Relaxed structures from a DFT study of aniline adsorbed on hydroxylated monoclinic ZrO2(-111), with 4.5 bridging OH per nm²

They can include metastable forms and reference structures, such as a clean host or a free molecule. Learned potentials proposed many of the starting structures, and made any amorphous part.

A slab (C6H19NO78Zr36), relaxed in r2SCAN+rVV10 with the first 45 atoms held:
140
Lattice="11.9703 0 0 -4.9808 11.1149 0 0 0 31" pbc="T T F"
H 0.136 2.003 5.001
H 6.455 5.707 5.001
H 0.808 9.414 5
H 7.439 2.711 5.131
H 1.79 6.416 5.131
H -3.862 10.115 5.135
O -0.314 2.757 5.399
O 6.005 6.461 5.4
O 0.357 10.167 5.4
O 7.946 3.331 5.665
O 2.297 7.037 5.664
O -3.355 10.739 5.665
O 10.665 0.424 6.316
O 5.014 4.129 6.315
O -0.636 7.834 6.316
O 4.149 0.677 6.63
O 8.146 0.699 6.563
Zr 9.684 2.355 6.648
O -1.501 4.382 6.631
O 2.496 4.404 6.561
Zr 4.033 6.059 6.648
O -3.155 8.109 6.562
O 4.819 8.087 6.63
Zr -1.617 9.764 6.647
Zr 3.741 2.632 7.046
Zr -1.91 6.337 7.046
Zr 4.411 10.042 7.046
Zr 6.226 0.108 7.101
Zr 0.575 3.813 7.1
Zr 6.894 7.518 7.101
O 1.75 2.014 7.175
O 8.07 5.719 7.178
O 2.42 9.424 7.178
Zr 0.501 0.4 7.405
Zr 6.821 4.106 7.405
Zr 1.17 7.811 7.405
O 5.89 2.14 7.743
O 0.24 5.845 7.743
O 6.559 9.55 7.743
O -0.659 2.231 8.026
O 5.661 5.936 8.027
O 0.011 9.641 8.027
O 8.57 3.07 8.241
O 2.919 6.775 8.241
O -2.731 10.48 8.24
O 3.788 2.984 8.993
O -1.847 6.714 8.985
O 4.466 10.422 8.987
O 6.68 0.201 9.326
O 1.035 3.889 9.323
O 7.349 7.602 9.31
O 0.25 0.318 9.543
O 6.559 4.012 9.54
O 0.909 7.723 9.548
Zr 5.563 2.03 9.845
Zr 6.218 9.446 9.846
Zr -0.086 5.735 9.853
O -1.4 4.17 10.026
O 4.919 7.875 10.037
O 4.252 0.459 10.072
Zr -0.28 2.332 10.171
Zr 6.034 6.037 10.162
Zr 0.4 9.745 10.195
Zr 8.621 3.555 10.253
Zr 2.965 7.256 10.256
Zr -2.671 10.955 10.275
O 9.738 1.738 10.402
O 4.077 5.425 10.39
O -1.56 9.133 10.43
Zr 8.433 0.164 10.592
Zr 2.773 3.862 10.589
Zr -2.874 7.558 10.556
O 1.785 1.845 10.914
O 8.1 5.572 10.863
O 2.474 9.281 10.864
O 7.302 2.004 11.128
O 1.645 5.697 11.111
O -3.997 9.405 11.089
O 4.561 2.919 11.435
O -1.111 6.596 11.447
O 5.235 10.356 11.435
O -0.231 2.803 12.199
O 6.07 6.439 12.18
O 0.45 10.146 12.219
O 8.963 3.671 12.402
O 3.331 7.341 12.394
O -2.341 11.036 12.518
O -3.221 7.431 12.646
O 8.093 0.042 12.683
O 2.43 3.758 12.678
Zr 1.51 1.763 13.047
Zr 7.833 5.481 13.006
Zr 2.2 9.172 13.015
Zr 7.784 2.079 13.332
Zr 2.093 5.782 13.336
O 0.913 7.565 13.256
Zr -3.591 9.415 13.275
O 0.295 0.132 13.434
Zr 4.586 3.264 13.375
O 6.605 3.873 13.41
Zr -1.075 7 13.392
Zr 5.251 10.655 13.405
O 6.415 8.798 13.562
O 9.838 1.528 13.741
O 5.827 1.487 13.825
Zr -1.351 3.562 13.78
O 4.17 5.197 13.847
Zr 4.954 7.261 13.762
O 0.169 5.198 13.873
O -1.616 8.935 13.946
Zr -0.607 11.002 13.88
O 3.295 1.808 14.116
O -2.336 5.483 14.109
O 3.982 9.173 14.12
O 1.15 9.939 14.71
O 0.376 2.604 14.778
O 6.678 6.283 14.764
O 2.977 6.853 15.033
O 8.746 3.121 15.067
H 6.329 5.487 15.183
H 0.887 3.252 15.274
H 2.532 7.619 15.413
H 8.337 3.901 15.458
H 1.517 10.259 15.537
N -3.752 9.403 15.707
H -0.04 0.657 15.846
O -1.345 10.892 15.812
H -3.426 8.471 15.947
H -2.981 10.057 15.945
H 3.464 0.672 16.123
C 6.955 9.659 16.304
C 6.394 10.939 16.261
H 9.675 1.039 16.714
C 10.093 0.04 16.769
H 6.655 7.619 16.896
C 6.223 8.613 16.869
C 4.383 10.107 17.32
C 4.948 8.838 17.372
H 3.389 10.279 17.715
H 4.394 8.011 17.8

A slab (C6H19NO78Zr36), relaxed in r2SCAN+rVV10 with the first 45 atoms held:
140
Lattice="11.9703 0 0 -4.9808 11.1149 0 0 0 31" pbc="T T F"
H 0.136 2.003 5.001
H 6.455 5.707 5.001
H 0.808 9.414 5
H 7.439 2.711 5.131
H 1.79 6.416 5.131
H -3.862 10.115 5.135
O -0.314 2.757 5.399
O 6.005 6.461 5.4
O 0.357 10.167 5.4
O 7.946 3.331 5.665
O 2.297 7.037 5.664
O -3.355 10.739 5.665
O 10.665 0.424 6.316
O 5.014 4.129 6.315
O -0.636 7.834 6.316
O 4.149 0.677 6.63
O 8.146 0.699 6.563
Zr 9.684 2.355 6.648
O -1.501 4.382 6.631
O 2.496 4.404 6.561
Zr 4.033 6.059 6.648
O -3.155 8.109 6.562
O 4.819 8.087 6.63
Zr -1.617 9.764 6.647
Zr 3.741 2.632 7.046
Zr -1.91 6.337 7.046
Zr 4.411 10.042 7.046
Zr 6.226 0.108 7.101
Zr 0.575 3.813 7.1
Zr 6.894 7.518 7.101
O 1.75 2.014 7.175
O 8.07 5.719 7.178
O 2.42 9.424 7.178
Zr 0.501 0.4 7.405
Zr 6.821 4.106 7.405
Zr 1.17 7.811 7.405
O 5.89 2.14 7.743
O 0.24 5.845 7.743
O 6.559 9.55 7.743
O -0.659 2.231 8.026
O 5.661 5.936 8.027
O 0.011 9.641 8.027
O 8.57 3.07 8.241
O 2.919 6.775 8.241
O -2.731 10.48 8.24
O 3.798 3.01 8.989
O -1.85 6.722 8.985
O 4.465 10.427 8.991
O 6.692 0.197 9.326
O 1.036 3.898 9.314
O 7.351 7.609 9.319
O 0.244 0.319 9.545
O 6.56 4.017 9.545
O 0.912 7.726 9.547
Zr 5.566 2.028 9.845
Zr -0.087 5.734 9.843
Zr 6.219 9.45 9.86
O 4.249 0.464 10.008
O -1.405 4.17 10.004
O 4.911 7.872 10.011
Zr -0.283 2.34 10.167
Zr 6.036 6.047 10.163
Zr 0.392 9.753 10.171
Zr 8.619 3.559 10.257
Zr 2.967 7.26 10.264
Zr -2.678 10.968 10.258
O 9.744 1.732 10.424
O 4.091 5.428 10.417
O -1.554 9.137 10.422
Zr 8.443 0.152 10.607
Zr 2.775 3.863 10.583
Zr -2.877 7.571 10.574
O 1.778 1.875 10.884
O 8.093 5.585 10.872
O 2.446 9.284 10.893
O 7.307 1.995 11.122
O 1.649 5.692 11.11
O -3.992 9.41 11.107
O 4.537 2.877 11.442
O -1.114 6.58 11.438
O 5.213 10.29 11.459
O -0.212 2.859 12.191
O 6.093 6.538 12.19
O 0.441 10.25 12.202
O 8.986 3.686 12.388
O 3.339 7.348 12.392
O -2.295 11.082 12.396
O 8.094 0.049 12.714
O 2.445 3.752 12.694
O -3.204 7.461 12.675
Zr 1.526 1.778 13.014
Zr 7.841 5.493 13.012
Zr 2.198 9.186 13.029
O 0.267 0.184 13.22
O 0.934 7.58 13.24
Zr 7.754 2.094 13.318
O 6.582 3.889 13.256
Zr 2.114 5.789 13.33
Zr -3.54 9.496 13.302
Zr 4.593 3.259 13.38
Zr -1.052 6.977 13.372
Zr 5.264 10.692 13.451
O 9.822 1.566 13.753
Zr -1.357 3.571 13.757
O 4.188 5.218 13.805
Zr 4.97 7.241 13.778
O -1.476 8.929 13.805
Zr -0.673 10.952 13.79
O 5.831 1.501 13.866
O 0.19 5.193 13.876
O 6.538 8.877 13.864
O 3.311 1.763 14.132
O -2.33 5.486 14.111
O 3.999 9.146 14.087
O 0.344 2.529 14.795
O 6.716 6.268 14.769
O 1.055 9.953 14.755
O 8.647 3.171 15.036
O 2.992 6.843 15.036
O -2.686 10.558 15.042
H 7.238 6.939 15.222
H 0.858 3.172 15.297
H 1.902 0.251 15.392
H 8.196 3.932 15.418
H 2.558 7.601 15.446
H 1.574 10.446 15.402
N 5.871 10.991 15.84
H 11.094 0.865 15.851
H 6.695 10.423 15.998
H 8.768 1.412 16.432
C 4.774 10.628 16.656
C 8.699 0.407 16.838
H 5.515 8.647 17.032
C 4.69 9.339 17.177
C 2.582 11.108 17.525
H 6.748 0.695 17.669
C 3.548 8.934 17.853
C 2.484 9.813 18.025
H 3.489 7.924 18.239
H 1.591 9.495 18.548

A slab (C6H19NO78Zr36), relaxed in r2SCAN+rVV10 with the first 45 atoms held:
140
Lattice="11.9703 0 0 -4.9808 11.1149 0 0 0 31" pbc="T T F"
H 0.136 2.003 5.001
H 6.455 5.707 5.001
H 0.808 9.414 5
H 7.439 2.711 5.131
H 1.79 6.416 5.131
H -3.862 10.115 5.135
O -0.314 2.757 5.399
O 6.005 6.461 5.4
O 0.357 10.167 5.4
O 7.946 3.331 5.665
O 2.297 7.037 5.664
O -3.355 10.739 5.665
O 10.665 0.424 6.316
O 5.014 4.129 6.315
O -0.636 7.834 6.316
O 4.149 0.677 6.63
O 8.146 0.699 6.563
Zr 9.684 2.355 6.648
O -1.501 4.382 6.631
O 2.496 4.404 6.561
Zr 4.033 6.059 6.648
O -3.155 8.109 6.562
O 4.819 8.087 6.63
Zr -1.617 9.764 6.647
Zr 3.741 2.632 7.046
Zr -1.91 6.337 7.046
Zr 4.411 10.042 7.046
Zr 6.226 0.108 7.101
Zr 0.575 3.813 7.1
Zr 6.894 7.518 7.101
O 1.75 2.014 7.175
O 8.07 5.719 7.178
O 2.42 9.424 7.178
Zr 0.501 0.4 7.405
Zr 6.821 4.106 7.405
Zr 1.17 7.811 7.405
O 5.89 2.14 7.743
O 0.24 5.845 7.743
O 6.559 9.55 7.743
O -0.659 2.231 8.026
O 5.661 5.936 8.027
O 0.011 9.641 8.027
O 8.57 3.07 8.241
O 2.919 6.775 8.241
O -2.731 10.48 8.24
O 3.797 3.01 8.989
O -1.851 6.722 8.985
O 4.465 10.427 8.992
O 6.691 0.197 9.326
O 1.036 3.898 9.314
O 7.35 7.609 9.319
O 0.243 0.318 9.545
O 6.56 4.016 9.545
O 0.911 7.726 9.547
Zr 5.565 2.028 9.845
Zr -0.087 5.734 9.843
Zr 6.218 9.45 9.86
O 4.248 0.464 10.008
O -1.405 4.17 10.005
O 4.91 7.872 10.011
Zr -0.284 2.34 10.167
Zr 6.035 6.047 10.163
Zr 0.391 9.753 10.171
Zr 8.619 3.558 10.257
Zr 2.966 7.259 10.264
Zr -2.679 10.968 10.258
O 9.743 1.732 10.424
O 4.09 5.427 10.417
O -1.556 9.137 10.422
Zr 8.443 0.152 10.607
Zr 2.774 3.863 10.584
Zr -2.878 7.571 10.575
O 1.776 1.875 10.884
O 8.093 5.584 10.872
O 2.445 9.284 10.893
O 7.306 1.995 11.122
O 1.648 5.692 11.11
O -3.994 9.41 11.108
O 4.535 2.876 11.442
O -1.115 6.58 11.437
O 5.213 10.29 11.46
O -0.215 2.857 12.192
O 6.093 6.538 12.189
O 0.439 10.25 12.202
O 8.986 3.686 12.388
O 3.337 7.347 12.392
O -2.299 11.081 12.397
O 8.092 0.049 12.714
O 2.444 3.752 12.695
O -3.206 7.461 12.675
Zr 1.524 1.777 13.015
Zr 7.84 5.492 13.011
Zr 2.196 9.187 13.029
O 0.265 0.183 13.23
O 0.933 7.58 13.24
Zr 7.752 2.094 13.317
O 6.58 3.889 13.252
Zr 2.112 5.788 13.33
Zr -3.542 9.495 13.304
Zr 4.591 3.259 13.38
Zr -1.053 6.976 13.372
Zr 5.261 10.692 13.452
O 9.819 1.566 13.757
Zr -1.359 3.571 13.759
O 4.186 5.218 13.804
Zr 4.969 7.24 13.776
O -1.477 8.929 13.803
Zr -0.675 10.952 13.79
O 5.83 1.501 13.866
O 0.189 5.192 13.876
O 6.536 8.876 13.868
O 3.31 1.762 14.132
O -2.331 5.487 14.111
O 3.997 9.144 14.085
O 0.342 2.529 14.796
O 6.713 6.264 14.769
O 1.052 9.953 14.754
O 8.643 3.178 15.032
O 2.99 6.842 15.037
O -2.684 10.556 15.043
H 7.233 6.934 15.226
H 0.856 3.171 15.299
H 1.899 0.246 15.394
H 8.193 3.941 15.414
H 2.554 7.601 15.443
H 1.568 10.448 15.403
H 11.084 0.84 15.871
N 5.833 10.974 15.855
H 6.637 10.38 16.021
H 8.767 1.457 16.418
C 4.715 10.646 16.658
C 8.665 0.456 16.826
H 5.388 8.641 17.045
C 4.584 9.359 17.179
C 7.509 0.079 17.501
H 6.714 0.806 17.632
C 3.422 8.991 17.841
C 2.384 9.903 18.001
H 3.326 7.984 18.227
H 1.475 9.613 18.514

A slab (C6H19NO78Zr36), relaxed in r2SCAN+rVV10 with the first 45 atoms held:
140
Lattice="11.9703 0 0 -4.9808 11.1149 0 0 0 31" pbc="T T F"
H 0.136 2.003 5.001
H 6.455 5.707 5.001
H 0.808 9.414 5
H 7.439 2.711 5.131
H 1.79 6.416 5.131
H -3.862 10.115 5.135
O -0.314 2.757 5.399
O 6.005 6.461 5.4
O 0.357 10.167 5.4
O 7.946 3.331 5.665
O 2.297 7.037 5.664
O -3.355 10.739 5.665
O 10.665 0.424 6.316
O 5.014 4.129 6.315
O -0.636 7.834 6.316
O 4.149 0.677 6.63
O 8.146 0.699 6.563
Zr 9.684 2.355 6.648
O -1.501 4.382 6.631
O 2.496 4.404 6.561
Zr 4.033 6.059 6.648
O -3.155 8.109 6.562
O 4.819 8.087 6.63
Zr -1.617 9.764 6.647
Zr 3.741 2.632 7.046
Zr -1.91 6.337 7.046
Zr 4.411 10.042 7.046
Zr 6.226 0.108 7.101
Zr 0.575 3.813 7.1
Zr 6.894 7.518 7.101
O 1.75 2.014 7.175
O 8.07 5.719 7.178
O 2.42 9.424 7.178
Zr 0.501 0.4 7.405
Zr 6.821 4.106 7.405
Zr 1.17 7.811 7.405
O 5.89 2.14 7.743
O 0.24 5.845 7.743
O 6.559 9.55 7.743
O -0.659 2.231 8.026
O 5.661 5.936 8.027
O 0.011 9.641 8.027
O 8.57 3.07 8.241
O 2.919 6.775 8.241
O -2.731 10.48 8.24
O 3.797 3.013 8.986
O -1.854 6.716 8.992
O 4.467 10.418 8.989
O 6.684 0.193 9.315
O 1.032 3.903 9.32
O 7.36 7.608 9.322
O 0.242 0.312 9.547
O 6.562 4.019 9.546
O 0.912 7.727 9.544
Zr 5.562 2.029 9.843
Zr 6.234 9.439 9.846
Zr -0.095 5.741 9.853
O 4.245 0.464 10.014
O -1.404 4.169 10.023
O 4.917 7.875 10.01
Zr -0.284 2.34 10.168
Zr 6.04 6.045 10.167
Zr 0.387 9.749 10.166
Zr 8.618 3.552 10.264
Zr 2.971 7.263 10.259
Zr -2.682 10.965 10.262
O 9.74 1.722 10.409
O 4.092 5.432 10.417
O -1.56 9.14 10.417
Zr 8.424 0.158 10.584
Zr 2.774 3.866 10.581
Zr -2.868 7.567 10.599
O 1.777 1.875 10.881
O 8.1 5.577 10.886
O 2.446 9.284 10.885
O 7.298 1.987 11.109
O 1.655 5.706 11.11
O -3.998 9.403 11.128
O 4.541 2.882 11.437
O 5.214 10.297 11.44
O -1.1 6.605 11.456
O -0.233 2.807 12.197
O 6.087 6.535 12.187
O 0.45 10.248 12.191
O 8.986 3.633 12.391
O 3.343 7.37 12.396
O -2.318 11.075 12.403
O 8.095 0.046 12.69
O 2.448 3.755 12.681
O -3.209 7.454 12.701
Zr 1.52 1.782 13.018
Zr 7.841 5.476 13.018
Zr 2.195 9.189 13.023
O 0.278 0.171 13.306
Zr 7.769 2.081 13.328
O 6.586 3.878 13.267
Zr 2.117 5.793 13.316
O 0.939 7.592 13.293
Zr -3.535 9.483 13.337
Zr 4.598 3.264 13.374
Zr -1.051 6.96 13.418
Zr 5.268 10.665 13.38
O 9.837 1.506 13.81
Zr -1.35 3.534 13.793
O 0.203 5.175 13.807
O 4.19 5.218 13.803
Zr 4.979 7.244 13.787
O -1.47 8.948 13.776
O 6.496 8.9 13.848
Zr -0.673 10.97 13.768
O 5.839 1.487 13.863
O 3.322 1.773 14.113
O -2.32 5.433 14.067
O 3.986 9.175 14.127
O 0.402 2.572 14.77
O 6.74 6.303 14.751
O 1.047 9.974 14.776
O 8.645 3.133 15.034
O 3.013 6.848 15.04
H 7.312 6.989 15.137
O -2.599 10.589 15.074
H 0.895 3.245 15.252
H 1.558 10.615 15.281
H 1.958 0.264 15.428
H 8.217 3.904 15.425
H 2.585 7.634 15.398
H -0.616 8.251 16.066
H -2.878 9.033 16.115
N -3.275 8.106 16.285
C -0.985 7.295 16.427
H 0.963 6.411 16.546
C -0.097 6.265 16.723
C -2.36 7.12 16.66
H 7.88 8.157 16.881
C -0.552 5.058 17.239
C 9.161 5.915 17.207
H 8.099 5.776 17.384
H 0.145 4.263 17.478
C -1.913 4.897 17.487
H 9.69 3.963 17.895

A slab (H12O78Zr36), relaxed in r2SCAN+rVV10 with the first 45 atoms held:
126
Lattice="11.9703 0 0 -4.9808 11.1149 0 0 0 27" pbc="T T F"
H 0.136 2.003 5.001
H 6.455 5.707 5.001
H 0.808 9.414 5
H 7.439 2.711 5.131
H 1.79 6.416 5.131
H -3.862 10.115 5.135
O -0.314 2.757 5.399
O 6.005 6.461 5.4
O 0.357 10.167 5.4
O 7.946 3.331 5.665
O 2.297 7.037 5.664
O -3.355 10.739 5.665
O 10.665 0.424 6.316
O 5.014 4.129 6.315
O -0.636 7.834 6.316
O 4.149 0.677 6.63
O 8.146 0.699 6.563
Zr 9.684 2.355 6.648
O -1.501 4.382 6.631
O 2.496 4.404 6.561
Zr 4.033 6.059 6.648
O -3.155 8.109 6.562
O 4.819 8.087 6.63
Zr -1.617 9.764 6.647
Zr 3.741 2.632 7.046
Zr -1.91 6.337 7.046
Zr 4.411 10.042 7.046
Zr 6.226 0.108 7.101
Zr 0.575 3.813 7.1
Zr 6.894 7.518 7.101
O 1.75 2.014 7.175
O 8.07 5.719 7.178
O 2.42 9.424 7.178
Zr 0.501 0.4 7.405
Zr 6.821 4.106 7.405
Zr 1.17 7.811 7.405
O 5.89 2.14 7.743
O 0.24 5.845 7.743
O 6.559 9.55 7.743
O -0.659 2.231 8.026
O 5.661 5.936 8.027
O 0.011 9.641 8.027
O 8.57 3.07 8.241
O 2.919 6.775 8.241
O -2.731 10.48 8.24
O 3.786 2.991 8.991
O -1.844 6.706 8.985
O 4.468 10.419 8.989
O 6.679 0.2 9.327
O 1.033 3.892 9.323
O 7.351 7.607 9.31
O 0.251 0.316 9.544
O 6.554 4.013 9.539
O 0.906 7.722 9.55
Zr 5.563 2.035 9.846
Zr 6.213 9.444 9.834
Zr -0.084 5.733 9.857
O -1.4 4.169 10.033
O 4.916 7.877 10.024
O 4.252 0.462 10.06
Zr -0.282 2.334 10.175
Zr 6.03 6.039 10.163
Zr 0.399 9.744 10.201
Zr 8.618 3.553 10.258
Zr 2.962 7.26 10.26
Zr -2.665 10.975 10.272
O 9.738 1.73 10.403
O 4.081 5.429 10.404
O -1.569 9.138 10.438
Zr -2.867 7.545 10.546
Zr 8.425 0.163 10.592
Zr 2.769 3.862 10.593
O 1.774 1.858 10.914
O 8.088 5.567 10.865
O 2.477 9.281 10.86
O 7.301 2.003 11.119
O 1.644 5.698 11.113
O -4.002 9.406 11.099
O 4.546 2.915 11.432
O 5.256 10.342 11.444
O -1.108 6.601 11.451
O -0.246 2.784 12.21
O 6.081 6.504 12.181
O 0.457 10.147 12.216
O 8.963 3.664 12.4
O 3.321 7.352 12.397
O -2.356 11.061 12.495
O -3.22 7.424 12.622
O 8.097 0.041 12.67
O 2.421 3.759 12.684
Zr 7.824 5.481 13.019
Zr 2.2 9.175 13.028
Zr 1.498 1.769 13.07
Zr -3.594 9.422 13.185
Zr 7.775 2.083 13.331
Zr 2.077 5.79 13.337
O 0.893 7.572 13.261
Zr 4.569 3.263 13.375
O 6.587 3.882 13.367
Zr -1.099 7.014 13.402
Zr 5.264 10.663 13.398
O 0.304 0.126 13.511
O 6.477 8.829 13.733
O 5.816 1.508 13.766
O 9.827 1.513 13.77
Zr -1.357 3.562 13.795
O 4.164 5.21 13.828
Zr 4.958 7.252 13.772
O 0.149 5.212 13.861
Zr -0.598 11.024 13.894
O -1.712 8.964 13.978
O 3.276 1.802 14.138
O -2.344 5.488 14.099
O 4.01 9.175 14.117
O 1.173 9.961 14.679
O 0.358 2.615 14.776
O 6.657 6.275 14.764
O 8.723 3.145 15.043
O 2.974 6.861 15.025
H 0.866 3.198 15.348
H 6.34 5.508 15.252
H 2.531 7.613 15.432
H 8.324 3.915 15.461
H 1.188 10.044 15.635
O -0.921 10.944 15.878
H 3.608 0.595 16.24
